Relaxed point defects in CaZrSb2 (R-3m)

Each is one defect in a periodic cell, named by the atoms that it adds and removes. Nearby atoms may have rearranged, and its site needn't be the most stable one. Unless it was free, the lattice is the bulk crystal's, which may come from another functional.

One Ca vacancy (Ca11Sb24Zr12), relaxed in r2SCAN:
47
Lattice="-8.4519 2.4399 -7.3173 -2.113 -8.5395 -7.3173 8.4519 4.8797 29.2693" pbc="T T T"
Sb -6.331 -6.108 -9.313
Sb -8.455 -2.429 -9.313
Ca -8.436 -4.871 -7.309
Ca -4.194 -4.935 -7.317
Ca -6.371 -1.165 -7.317
Sb -6.309 -3.642 -5.316
Zr -2.113 -6.112 -3.655
Zr -6.35 1.226 -3.655
Zr -4.181 -2.414 -3.648
Sb -4.212 -4.859 -1.991
Sb -6.314 -1.218 -1.991
Sb -2.042 -1.179 -1.998
Ca -2.086 -3.596 0.007
Ca -4.157 -0.008 0.007
Sb -4.239 -2.448 2.027
Sb -0.005 -2.364 2.01
Sb -2.05 1.177 2.01
Zr 0.015 -4.842 3.645
Zr -4.186 2.434 3.645
Zr -2.114 -1.221 3.673
Sb -2.121 -3.685 5.324
Sb -4.252 0.006 5.324
Sb 0.001 0 5.345
Ca 0.008 -2.453 7.317
Ca -2.121 1.233 7.317
Sb -2.114 -1.22 9.29
Sb 2.139 -1.225 9.31
Sb 0.008 2.465 9.31
Zr 2.073 -3.654 10.99
Zr 0.001 0.001 10.962
Zr -2.128 3.622 10.99
Sb -0.063 -2.397 12.625
Sb -2.107 1.144 12.625
Sb 2.126 1.228 12.608
Ca 2.044 -1.212 14.628
Ca -0.027 2.376 14.628
Ca 4.226 2.44 14.635
Sb -0.071 -0.041 16.633
Sb 4.201 -0.001 16.626
Sb 2.099 3.639 16.626
Zr 4.237 -2.446 18.29
Zr 2.068 1.194 18.283
Zr 0 4.892 18.29
Sb 4.196 2.422 19.951
Ca 6.323 3.651 21.944
Sb 6.342 1.209 23.947
Sb 4.218 4.888 23.947

One Zr vacancy (Ca12Sb24Zr11), relaxed in r2SCAN:
47
Lattice="-8.4519 2.4399 -7.3173 -2.113 -8.5395 -7.3173 8.4519 4.8797 29.2693" pbc="T T T"
Sb -6.366 -6.089 -9.306
Sb -8.456 -2.469 -9.306
Ca -4.233 -4.893 -7.327
Ca -6.354 -1.22 -7.327
Sb -6.328 -3.653 -5.321
Zr -2.119 -6.089 -3.659
Zr -4.226 -2.44 -3.659
Zr -6.333 1.209 -3.659
Sb -4.213 -4.881 -1.991
Sb -6.333 -1.208 -1.991
Sb -2.124 -1.226 -1.996
Ca -6.336 -3.658 -0.014
Ca -2.098 -3.66 0.01
Ca -4.219 0.013 0.01
Sb -4.206 -2.428 1.989
Sb 0.004 -2.411 1.989
Sb -2.086 1.209 1.989
Zr -0.009 -4.893 3.659
Zr -2.095 -1.21 3.655
Zr -4.242 2.438 3.659
Sb -2.106 -3.635 5.324
Sb -4.201 -0.007 5.324
Sb 0.006 0.003 5.326
Ca 0.001 -2.417 7.377
Ca -2.093 1.209 7.377
Ca 2.08 1.201 7.389
Sb -2.109 -1.218 9.411
Sb 2.119 -1.236 9.409
Sb -0.011 2.453 9.409
Zr 2.116 -3.665 10.976
Zr -2.116 3.665 10.976
Sb 0.011 -2.453 12.543
Sb -2.119 1.236 12.543
Sb 2.109 1.218 12.541
Ca -2.08 -1.201 14.563
Ca 2.093 -1.209 14.575
Ca -0.001 2.417 14.575
Sb -0.006 -0.003 16.626
Sb 4.201 0.007 16.628
Sb 2.106 3.635 16.628
Zr 4.242 -2.438 18.293
Zr 2.095 1.21 18.297
Zr 0.009 4.893 18.293
Sb 4.206 2.428 19.963
Ca 6.336 3.658 21.966
Sb 6.333 1.208 23.943
Sb 4.213 4.881 23.943

One Sb vacancy (Ca12Sb23Zr12, net moment 1 μB), relaxed in r2SCAN:
47
Lattice="-8.4519 2.4399 -7.3173 -2.113 -8.5395 -7.3173 8.4519 4.8797 29.2693" pbc="T T T"
Sb -6.37 -6.118 -9.31
Sb -8.483 -2.458 -9.31
Ca -8.404 -4.852 -7.279
Ca -4.237 -4.898 -7.32
Ca -6.361 -1.22 -7.32
Sb -6.319 -3.648 -5.325
Zr -2.103 -5.87 -3.786
Zr -6.135 1.114 -3.786
Zr -4.231 -2.443 -3.623
Sb -4.202 -4.898 -1.992
Sb -6.342 -1.19 -1.992
Sb -2.089 -1.206 -1.98
Ca -2.1 -3.657 0.001
Ca -4.217 0.01 0.001
Ca 0.005 0.003 0.017
Sb -4.306 -2.486 1.945
Sb -0.001 -2.387 2.059
Sb -2.068 1.193 2.059
Zr -2.326 -1.343 3.53
Zr 0.009 -4.866 3.644
Zr -4.209 2.441 3.644
Sb -2.094 -3.644 5.303
Sb -4.203 0.009 5.303
Ca -4.195 -2.422 7.23
Ca -0.002 -2.488 7.347
Ca -2.156 1.243 7.347
Sb -2.119 -1.223 9.28
Sb 2.103 -1.216 9.286
Sb -0.002 2.429 9.286
Zr 2.054 -3.664 10.988
Zr 0.02 0.012 10.955
Zr -2.146 3.611 10.988
Sb 2.098 1.211 12.623
Sb 0.006 -2.431 12.66
Sb -2.102 1.221 12.66
Ca 2.117 -1.206 14.628
Ca 0.014 2.437 14.628
Ca 4.188 2.418 14.586
Sb 4.219 0.007 16.626
Sb 2.116 3.65 16.626
Sb -0.038 -0.022 16.685
Zr 4.275 -2.443 18.314
Zr 2.092 1.208 18.304
Zr 0.021 4.924 18.314
Sb 4.204 2.427 19.962
Sb 6.343 1.304 23.896
Sb 4.301 4.841 23.896
